Relaxed crystal structures

Pb2InNbO6 (P21/c), relaxed in r2SCAN:
{"group": "P2_1/c", "cell": {"a": 8.132, "b": 5.844, "c": 11.747, "beta": 90.2}, "sites": [["Pb", "4e", 0.0096, 0.8046, 0.1259], ["Pb", "4e", 0.4946, 0.7913, 0.1297], ["In", "4e", 0.2505, 0.7572, 0.3759], ["Nb", "4e", 0.2494, 0.2607, 0.1226], ["O", "4e", 0.4892, 0.1991, 0.0978], ["O", "4e", 0.0113, 0.2247, 0.1541], ["O", "4e", 0.206, 0.0061, 0.0015], ["O", "4e", 0.2327, 0.4925, 0.0114], ["O", "4e", 0.2748, 0.9649, 0.2307], ["O", "4e", 0.2821, 0.456, 0.2529]]}

Pb2InTaO6 (P21/c), relaxed in r2SCAN:
{"group": "P2_1/c", "cell": {"a": 8.139, "b": 5.825, "c": 11.721, "beta": 90.18}, "sites": [["Pb", "4e", 0.0073, 0.7994, 0.1253], ["Pb", "4e", 0.4962, 0.789, 0.1295], ["In", "4e", 0.2505, 0.7573, 0.3759], ["Ta", "4e", 0.2492, 0.2574, 0.1231], ["O", "4e", 0.4892, 0.2013, 0.0974], ["O", "4e", 0.0109, 0.2264, 0.1544], ["O", "4e", 0.2061, 0.0084, 0.0018], ["O", "4e", 0.2316, 0.4935, 0.0114], ["O", "4e", 0.2755, 0.9694, 0.2308], ["O", "4e", 0.2819, 0.4581, 0.2534]]}

In2W3O12 (P2/c), relaxed in r2SCAN:
{"group": "P2/c", "cell": {"a": 6.967, "b": 5.834, "c": 14.925, "beta": 135.93}, "sites": [["In", "4g", 0.505, 0.6683, 0.0952], ["W", "2e", 0, 0.1816, 0.25], ["W", "4g", 0.0219, 0.1742, 0.9283], ["O", "4g", 0.2153, 0.8907, 0.9287], ["O", "4g", 0.1986, 0.8983, 0.2532], ["O", "4g", 0.2158, 0.9056, 0.5918], ["O", "4g", 0.2674, 0.3699, 0.9559], ["O", "4g", 0.2438, 0.3751, 0.2882], ["O", "4g", 0.2312, 0.3635, 0.6124]]}

In2WO6 (Pbcn), relaxed in r2SCAN:
{"group": "Pbcn", "cell": {"a": 4.793, "b": 17.437, "c": 5.222}, "sites": [["In", "4c", 0, 0.0578, 0.25], ["In", "4c", 0, 0.7276, 0.25], ["W", "4c", 0, 0.3881, 0.25], ["O", "8d", 0.2514, 0.4589, 0.3923], ["O", "8d", 0.2815, 0.1273, 0.4493], ["O", "8d", 0.2824, 0.8044, 0.4155]]}

In6W5O24 (P2), relaxed in r2SCAN:
{"group": "P2", "cell": {"a": 4.73, "b": 17.516, "c": 5.208, "beta": 90.15}, "sites": [["W", "1a", 0, 0.047, 0], ["In", "1d", 0.5, 0.4513, 0.5], ["In", "1c", 0.5, 0.565, 0], ["In", "1a", 0, 0.733, 0], ["In", "1d", 0.5, 0.7865, 0.5], ["In", "1b", 0, 0.2809, 0.5], ["In", "1c", 0.5, 0.2327, 0], ["W", "1a", 0, 0.3948, 0], ["W", "1d", 0.5, 0.1184, 0.5], ["W", "1b", 0, 0.6217, 0.5], ["W", "1c", 0.5, 0.8878, 0], ["O", "2e", 0.252, 0.4647, 0.1424], ["O", "2e", 0.7494, 0.5482, 0.3567], ["O", "2e", 0.2478, 0.0586, 0.6931], ["O", "2e", 0.7548, 0.9763, 0.8884], ["O", "2e", 0.2485, 0.1247, 0.2013], ["O", "2e", 0.711, 0.877, 0.2903], ["O", "2e", 0.2202, 0.3791, 0.6992], ["O", "2e", 0.7815, 0.6346, 0.8038], ["O", "2e", 0.2662, 0.8128, 0.1631], ["O", "2e", 0.7041, 0.2041, 0.3416], ["O", "2e", 0.2252, 0.7025, 0.6623], ["O", "2e", 0.7819, 0.3091, 0.8359]]}

LiIn3W5O20 (Pc), relaxed in r2SCAN:
{"group": "Pc", "cell": {"a": 6.934, "b": 5.82, "c": 24.922, "beta": 135.76}, "sites": [["Li", "2a", 0.5, 0.7017, 0.85], ["In", "2a", 0.5009, 0.6701, 0.0559], ["In", "2a", 0.5066, 0.6767, 0.2503], ["In", "2a", 0.5075, 0.6713, 0.4486], ["W", "2a", 0.0165, 0.1937, 0.1543], ["W", "2a", -0.0061, 0.1909, 0.3481], ["W", "2a", -0.0128, 0.1696, 0.5469], ["W", "2a", 0.0096, 0.1633, 0.7521], ["W", "2a", 0.0186, 0.1706, 0.9554], ["O", "2a", 0.2063, 0.9028, 0.1543], ["O", "2a", 0.2308, 0.9042, 0.359], ["O", "2a", 0.2107, 0.905, 0.5534], ["O", "2a", 0.2099, 0.8854, 0.7547], ["O", "2a", 0.215, 0.8908, 0.9571], ["O", "2a", 0.7903, 0.9018, 0.1462], ["O", "2a", 0.8008, 0.9045, 0.3474], ["O", "2a", 0.7956, 0.8884, 0.5459], ["O", "2a", 0.8102, 0.8915, 0.7513], ["O", "2a", 0.7817, 0.8988, 0.945], ["O", "2a", 0.2548, 0.3886, 0.1746], ["O", "2a", 0.2547, 0.3789, 0.3732], ["O", "2a", 0.2344, 0.3618, 0.5691], ["O", "2a", 0.2599, 0.3538, 0.773], ["O", "2a", 0.2642, 0.371, 0.9734], ["O", "2a", 0.7603, 0.383, 0.1277], ["O", "2a", 0.7536, 0.3836, 0.3304], ["O", "2a", 0.738, 0.3675, 0.528], ["O", "2a", 0.7669, 0.3509, 0.7339], ["O", "2a", 0.7658, 0.3652, 0.9315]]}
